Relaxed structures: P-6m2 GaSe(0001) on Cmcm La3TaO7(110)

4 cells of GaSe(0001) on 1 of La3TaO7(110), with [10-10] along [1-10]; the film is strained by +3.4% and +3.0% in the plane and −2.0% along its normal. The learned potential PET-MAD placed the film on the substrate, for up to three pairs of terminations. DFT then relaxed up to 6 Å on each side of the interface, with the rest of the substrate held and the rest of the film rigid, and the same atoms of each slab alone.

The interface (32 Ga, 18 La, 42 O, 32 Se and 6 Ta atoms), relaxed in r2SCAN+rVV10:
130
Lattice="6.7355 0 0 0 7.7489 0 0 0 64" pbc="T T F"
La 0.929 7.46 7.557
O 6.369 5.897 7.845
O 6.348 1.553 8.047
La 4.2 2.221 8.09
O 3.185 0.122 8.357
O 2.893 4.067 8.426
La 5.823 5.717 10.03
O 1.021 7.399 9.977
O 2.501 1.979 10.098
O 4.817 3.411 10.15
Ta 2.781 3.961 10.32
Ta 2.958 0.047 10.358
La 6.725 1.91 10.438
O 4.858 0.313 10.627
O 0.909 4.203 10.556
O 3.28 5.848 10.65
O 2.607 0.252 12.276
O 2.892 3.675 12.329
O 6.103 5.85 12.428
O 6.365 1.937 12.775
La 1.692 5.812 12.97
La 5.055 0 13.426
La 5.055 3.875 13.426
La 1.682 1.937 13.882
O 3.745 5.812 14.077
O 3.96 1.937 14.396
O 0.796 4.141 14.611
O 0.796 7.482 14.611
O 0.15 1.937 16.142
O 5.224 4.141 16.166
O 5.224 7.482 16.166
La 3.366 5.812 16.381
Ta 0.423 0 16.547
Ta 0.423 3.875 16.547
La 4.216 1.937 16.714
O 2.358 0.267 16.928
O 2.358 3.608 16.928
O 0.696 5.812 16.952
O 0.05 0.267 18.484
O 0.05 3.608 18.484
O 3.622 5.812 18.699
O 3.837 1.937 19.018
La 5.9 5.812 19.213
La 2.527 0 19.669
La 2.527 3.875 19.669
La 5.89 1.937 20.125
O 1.194 5.81 20.377
O 1.481 1.973 20.691
O 4.954 4.139 20.816
O 4.714 7.544 20.762
O 4.279 1.983 22.434
O 2.703 4.202 22.503
O 6.629 0.364 22.608
Ta 4.596 3.918 22.725
La 0.833 5.829 22.672
Ta 4.749 0.081 22.773
O 2.732 7.333 22.842
O 5.048 5.857 23.035
La 1.745 1.857 23.107
O 6.548 3.541 23.121
O 4.55 0.21 24.673
O 4.364 3.946 24.73
O 1.211 5.51 25.047
La 3.385 6.052 25.046
O 1.187 2.041 25.339
La 6.613 3.665 25.506
Se 2.137 0.029 27.97
Se 5.482 1.939 28.088
Se 2.165 3.91 28.058
Se 5.5 5.828 28.084
Ga 1.023 1.951 29.114
Ga 1.069 5.863 29.146
Ga 4.318 0.012 29.163
Ga 4.391 3.883 29.195
Ga 4.38 0.026 31.599
Ga 1.025 1.958 31.57
Ga 4.381 3.903 31.616
Ga 1.015 5.845 31.586
Se 2.14 0.027 32.693
Se 5.508 1.964 32.693
Se 2.14 3.901 32.693
Se 5.508 5.838 32.693
Se 4.387 0.028 35.9
Se 1.019 1.966 35.9
Se 4.387 3.903 35.9
Se 1.019 5.84 35.9
Ga 6.63 0.028 37.003
Ga 3.262 1.966 37.003
Ga 6.63 3.903 37.003
Ga 3.262 5.84 37.003
Ga 6.629 0.024 39.438
Ga 3.262 1.962 39.438
Ga 6.629 3.899 39.438
Ga 3.262 5.836 39.438
Se 4.386 0.025 40.543
Se 1.019 1.962 40.543
Se 4.386 3.9 40.543
Se 1.019 5.837 40.543
Se 2.14 0.03 43.753
Se 5.508 1.967 43.753
Se 2.14 3.904 43.753
Se 5.508 5.841 43.753
Ga 4.384 0.03 44.859
Ga 1.016 1.967 44.859
Ga 4.384 3.904 44.859
Ga 1.016 5.842 44.859
Ga 4.384 0.026 47.295
Ga 1.016 1.963 47.295
Ga 4.384 3.9 47.295
Ga 1.016 5.838 47.295
Se 2.14 0.027 48.402
Se 5.508 1.964 48.402
Se 2.14 3.901 48.402
Se 5.508 5.838 48.402
Se 4.387 0.028 51.609
Se 1.019 1.966 51.609
Se 4.387 3.903 51.609
Se 1.019 5.84 51.609
Ga 6.631 0.028 52.715
Ga 3.263 1.965 52.715
Ga 6.631 3.902 52.715
Ga 3.263 5.84 52.715
Ga 6.629 0.024 55.16
Ga 3.261 1.961 55.16
Ga 6.629 3.899 55.16
Ga 3.261 5.836 55.16
Se 4.387 0.025 56.269
Se 1.019 1.962 56.269
Se 4.387 3.9 56.269
Se 1.019 5.837 56.269

The strained slab of P-6m2 GaSe(0001) alone (32 Ga and 32 Se atoms), relaxed in r2SCAN+rVV10:
64
Lattice="6.7355 0 0 0 7.7489 0 0 0 43.2" pbc="T T F"
Se 2.188 0.071 7.481
Se 5.556 2.009 7.482
Se 2.188 3.945 7.482
Se 5.556 5.882 7.482
Ga 4.43 0.07 8.591
Ga 1.063 2.007 8.591
Ga 4.43 3.945 8.591
Ga 1.063 5.882 8.591
Ga 4.432 0.074 11.036
Ga 1.064 2.01 11.036
Ga 4.432 3.948 11.036
Ga 1.064 5.886 11.036
Se 2.189 0.074 12.143
Se 5.556 2.011 12.143
Se 2.189 3.949 12.143
Se 5.556 5.886 12.143
Se 4.436 0.076 15.35
Se 1.068 2.013 15.35
Se 4.436 3.95 15.35
Se 1.068 5.888 15.35
Ga 6.678 0.076 16.453
Ga 3.31 2.013 16.453
Ga 6.678 3.95 16.453
Ga 3.31 5.888 16.453
Ga 6.678 0.072 18.888
Ga 3.31 2.009 18.888
Ga 6.678 3.946 18.888
Ga 3.31 5.884 18.888
Se 4.435 0.073 19.993
Se 1.067 2.01 19.993
Se 4.435 3.947 19.993
Se 1.067 5.884 19.993
Se 2.189 0.077 23.203
Se 5.556 2.014 23.203
Se 2.189 3.952 23.203
Se 5.556 5.889 23.203
Ga 4.432 0.077 24.309
Ga 1.065 2.015 24.309
Ga 4.432 3.952 24.309
Ga 1.065 5.889 24.309
Ga 4.433 0.074 26.745
Ga 1.065 2.011 26.745
Ga 4.433 3.948 26.745
Ga 1.065 5.885 26.745
Se 2.189 0.074 27.852
Se 5.556 2.011 27.852
Se 2.189 3.949 27.852
Se 5.556 5.886 27.852
Se 4.436 0.076 31.059
Se 1.068 2.013 31.059
Se 4.436 3.95 31.059
Se 1.068 5.888 31.059
Ga 6.68 0.075 32.165
Ga 3.312 2.013 32.165
Ga 6.68 3.95 32.165
Ga 3.312 5.887 32.165
Ga 6.678 0.072 34.61
Ga 3.31 2.009 34.61
Ga 6.678 3.946 34.61
Ga 3.31 5.884 34.61
Se 4.436 0.073 35.719
Se 1.068 2.01 35.719
Se 4.436 3.947 35.719
Se 1.068 5.884 35.719

The interface (32 Ga, 18 La, 42 O, 32 Se and 6 Ta atoms), relaxed in r2SCAN+rVV10:
130
Lattice="6.7355 0 0 0 7.7489 0 0 0 64" pbc="T T F"
La 0.929 7.46 7.554
O 6.369 5.897 7.842
O 6.348 1.553 8.044
La 4.2 2.221 8.087
O 3.185 0.122 8.354
O 2.893 4.067 8.423
La 5.823 5.717 10.027
O 1.021 7.399 9.974
O 2.501 1.979 10.095
O 4.817 3.411 10.147
Ta 2.781 3.961 10.317
Ta 2.958 0.047 10.355
La 6.725 1.91 10.435
O 4.858 0.313 10.624
O 0.909 4.203 10.553
O 3.28 5.848 10.647
O 2.607 0.252 12.273
O 2.892 3.675 12.326
O 6.103 5.85 12.425
O 6.365 1.937 12.772
La 1.692 5.812 12.967
La 5.055 0 13.423
La 5.055 3.875 13.423
La 1.682 1.937 13.879
O 3.745 5.812 14.074
O 3.96 1.937 14.393
O 0.796 4.141 14.608
O 0.796 7.482 14.608
O 0.15 1.937 16.14
O 5.224 4.141 16.164
O 5.224 7.482 16.164
La 3.366 5.812 16.378
Ta 0.423 0 16.545
Ta 0.423 3.875 16.545
La 4.216 1.937 16.711
O 2.358 0.267 16.925
O 2.358 3.608 16.925
O 0.696 5.812 16.95
O 0.05 0.267 18.481
O 0.05 3.608 18.481
O 3.622 5.812 18.696
O 3.837 1.937 19.015
La 5.9 5.812 19.21
La 2.527 0 19.666
La 2.527 3.875 19.666
La 5.89 1.937 20.122
O 1.193 5.808 20.374
O 1.481 1.975 20.688
O 4.955 4.138 20.815
O 4.716 7.543 20.757
O 4.281 1.982 22.429
O 2.705 4.202 22.51
O 6.63 0.362 22.609
Ta 4.599 3.915 22.724
La 0.834 5.827 22.669
Ta 4.75 0.079 22.767
O 2.732 7.331 22.828
O 5.05 5.855 23.034
La 1.747 1.853 23.104
O 6.551 3.538 23.119
O 4.541 0.21 24.667
O 4.369 3.942 24.73
O 1.21 5.51 25.046
La 3.383 6.048 25.038
O 1.192 2.037 25.337
La 6.616 3.66 25.503
Se 2.161 0.017 27.97
Se 5.507 1.928 28.089
Se 2.188 3.9 28.054
Se 5.524 5.818 28.084
Ga 1.048 1.941 29.112
Ga 1.093 5.85 29.145
Ga 4.342 0.001 29.163
Ga 4.413 3.872 29.193
Ga 4.407 0.017 31.599
Ga 1.052 1.95 31.568
Ga 4.407 3.893 31.614
Ga 1.042 5.835 31.585
Se 2.166 0.018 32.691
Se 5.534 1.955 32.691
Se 2.166 3.892 32.691
Se 5.534 5.829 32.691
Se 6.656 0.022 35.901
Se 3.288 1.959 35.901
Se 6.656 3.897 35.901
Se 3.288 5.834 35.901
Ga 2.164 0.022 37.007
Ga 5.531 1.96 37.007
Ga 2.164 3.897 37.007
Ga 5.531 5.834 37.007
Ga 2.164 0.019 39.443
Ga 5.532 1.956 39.443
Ga 2.164 3.893 39.443
Ga 5.532 5.83 39.443
Se 6.656 0.019 40.55
Se 3.288 1.956 40.55
Se 6.656 3.894 40.55
Se 3.288 5.831 40.55
Se 2.167 0.021 43.757
Se 5.535 1.958 43.757
Se 2.167 3.895 43.757
Se 5.535 5.832 43.757
Ga 4.41 0.021 44.86
Ga 1.042 1.958 44.86
Ga 4.41 3.895 44.86
Ga 1.042 5.833 44.86
Ga 4.409 0.017 47.295
Ga 1.042 1.954 47.295
Ga 4.409 3.891 47.295
Ga 1.042 5.829 47.295
Se 2.166 0.018 48.4
Se 5.534 1.955 48.4
Se 2.166 3.892 48.4
Se 5.534 5.829 48.4
Se 6.656 0.022 51.61
Se 3.288 1.959 51.61
Se 6.656 3.897 51.61
Se 3.288 5.834 51.61
Ga 2.164 0.022 52.716
Ga 5.532 1.959 52.716
Ga 2.164 3.896 52.716
Ga 5.532 5.834 52.716
Ga 2.162 0.018 55.162
Ga 5.529 1.956 55.162
Ga 2.162 3.893 55.162
Ga 5.529 5.83 55.162
Se 6.655 0.019 56.271
Se 3.287 1.957 56.271
Se 6.655 3.894 56.271
Se 3.287 5.831 56.271

The strained slab of P-6m2 GaSe(0001) alone (32 Ga and 32 Se atoms), relaxed in r2SCAN+rVV10:
64
Lattice="6.7355 0 0 0 7.7489 0 0 0 43.2" pbc="T T F"
Se 2.234 0.067 7.483
Se 5.601 2.004 7.483
Se 2.233 3.942 7.482
Se 5.601 5.879 7.481
Ga 4.476 0.066 8.591
Ga 1.108 2.003 8.591
Ga 4.475 3.941 8.59
Ga 1.107 5.878 8.59
Ga 4.477 0.07 11.035
Ga 1.11 2.007 11.034
Ga 4.477 3.945 11.034
Ga 1.11 5.882 11.034
Se 2.234 0.071 12.139
Se 5.602 2.008 12.139
Se 2.234 3.945 12.139
Se 5.602 5.882 12.139
Se 6.723 0.075 15.349
Se 3.355 2.012 15.349
Se 6.723 3.95 15.349
Se 3.355 5.887 15.349
Ga 2.231 0.075 16.455
Ga 5.599 2.013 16.455
Ga 2.231 3.95 16.455
Ga 5.599 5.887 16.455
Ga 2.232 0.072 18.891
Ga 5.599 2.009 18.891
Ga 2.232 3.946 18.891
Ga 5.599 5.883 18.891
Se 6.723 0.072 19.998
Se 3.355 2.009 19.998
Se 6.723 3.947 19.998
Se 3.355 5.884 19.998
Se 2.235 0.074 23.205
Se 5.602 2.011 23.205
Se 2.235 3.948 23.205
Se 5.602 5.886 23.205
Ga 4.477 0.074 24.308
Ga 1.109 2.011 24.308
Ga 4.477 3.948 24.308
Ga 1.109 5.886 24.308
Ga 4.477 0.07 26.743
Ga 1.109 2.007 26.743
Ga 4.477 3.944 26.743
Ga 1.109 5.881 26.743
Se 2.234 0.071 27.848
Se 5.602 2.008 27.848
Se 2.234 3.945 27.848
Se 5.602 5.882 27.848
Se 6.723 0.075 31.058
Se 3.355 2.012 31.058
Se 6.723 3.95 31.058
Se 3.355 5.887 31.058
Ga 2.231 0.075 32.164
Ga 5.599 2.012 32.164
Ga 2.231 3.949 32.164
Ga 5.599 5.887 32.164
Ga 2.229 0.071 34.609
Ga 5.597 2.009 34.609
Ga 2.229 3.946 34.609
Ga 5.597 5.883 34.609
Se 6.722 0.072 35.719
Se 3.354 2.01 35.719
Se 6.722 3.947 35.719
Se 3.354 5.884 35.719

The interface (32 Ga, 18 La, 42 O, 32 Se and 6 Ta atoms), relaxed in r2SCAN+rVV10:
130
Lattice="6.7355 0 0 0 7.7489 0 0 0 64" pbc="T T F"
O 2.303 1.428 6.813
La 1.176 0.002 7.821
La 4.007 2.03 8.073
O 6.221 1.352 8.454
O 3.35 7.594 8.856
O 3.652 4.165 8.964
O 2.603 1.977 10.287
O 1.033 7.422 10.317
O 1.021 4.251 10.482
La 5.808 5.769 10.507
Ta 2.922 3.9 10.712
Ta 2.973 0.011 10.762
La 6.647 1.972 10.772
O 4.886 0.261 11.159
O 4.926 3.628 11.221
O 3.245 5.852 11.158
O 2.577 0.291 12.664
O 2.667 3.633 12.687
O 6.131 5.842 12.713
O 6.365 1.937 13.127
La 1.692 5.812 13.322
La 5.055 0 13.778
La 5.055 3.875 13.778
La 1.682 1.937 14.234
O 3.745 5.812 14.429
O 3.96 1.937 14.748
O 0.796 4.141 14.963
O 0.796 7.482 14.963
O 0.15 1.937 16.494
O 5.224 4.141 16.518
O 5.224 7.482 16.518
La 3.366 5.812 16.733
Ta 0.423 0 16.899
Ta 0.423 3.875 16.899
La 4.216 1.937 17.066
O 2.358 0.267 17.28
O 2.358 3.608 17.28
O 0.696 5.812 17.304
O 0.05 0.267 18.835
O 0.05 3.608 18.835
O 3.622 5.812 19.051
O 3.837 1.937 19.37
La 5.9 5.812 19.565
La 2.527 0 20.021
La 2.527 3.875 20.021
La 5.89 1.937 20.477
O 1.172 5.765 20.739
O 1.452 1.967 21.092
O 4.917 7.507 21.123
O 5.018 4.173 21.171
O 2.648 7.495 22.526
O 4.349 1.973 22.666
O 2.704 4.113 22.689
La 0.922 5.825 23.048
Ta 4.654 0.01 23.08
Ta 4.611 3.879 23.066
O 6.546 0.365 23.349
La 1.791 1.853 23.301
O 6.555 3.544 23.529
O 4.97 5.852 23.529
O 3.801 0.282 24.793
O 4.27 3.748 25.002
O 1.386 5.219 25.355
La 3.565 5.927 25.756
La 6.438 3.85 25.995
O 5.374 5.402 26.994
Se 0.848 1.54 28.925
Se 4.213 3.431 28.949
Se 0.892 5.38 28.943
Se 4.186 7.345 28.943
Ga 6.449 7.318 29.988
Ga 3.106 1.52 30.066
Ga 6.456 3.466 30.062
Ga 3.107 5.383 30.064
Ga 3.094 1.515 32.49
Ga 6.474 3.454 32.497
Ga 3.119 5.388 32.491
Ga 6.471 7.327 32.456
Se 0.863 1.515 33.586
Se 4.23 3.453 33.586
Se 0.863 5.39 33.586
Se 4.23 7.327 33.586
Se 3.11 1.517 36.793
Se 6.478 3.454 36.793
Se 3.11 5.392 36.793
Se 6.478 7.329 36.793
Ga 5.352 1.517 37.896
Ga 1.985 3.455 37.896
Ga 5.352 5.392 37.896
Ga 1.985 7.329 37.896
Ga 5.352 1.513 40.331
Ga 1.984 3.45 40.331
Ga 5.352 5.388 40.331
Ga 1.984 7.325 40.331
Se 3.109 1.514 41.436
Se 6.477 3.451 41.436
Se 3.109 5.388 41.436
Se 6.477 7.326 41.436
Se 0.863 1.518 44.646
Se 4.231 3.456 44.646
Se 0.863 5.393 44.646
Se 4.231 7.33 44.646
Ga 3.106 1.519 45.752
Ga 6.474 3.456 45.752
Ga 3.106 5.393 45.752
Ga 6.474 7.33 45.752
Ga 3.107 1.515 48.188
Ga 6.475 3.452 48.188
Ga 3.107 5.389 48.188
Ga 6.475 7.327 48.188
Se 0.863 1.515 49.295
Se 4.23 3.453 49.295
Se 0.863 5.39 49.295
Se 4.23 7.327 49.295
Se 3.11 1.517 52.502
Se 6.478 3.454 52.502
Se 3.11 5.392 52.502
Se 6.478 7.329 52.502
Ga 5.354 1.517 53.608
Ga 1.986 3.454 53.608
Ga 5.354 5.391 53.608
Ga 1.986 7.329 53.608
Ga 5.352 1.513 56.053
Ga 1.984 3.45 56.053
Ga 5.352 5.388 56.053
Ga 1.984 7.325 56.053
Se 3.11 1.514 57.162
Se 6.478 3.451 57.162
Se 3.11 5.388 57.162
Se 6.478 7.326 57.162
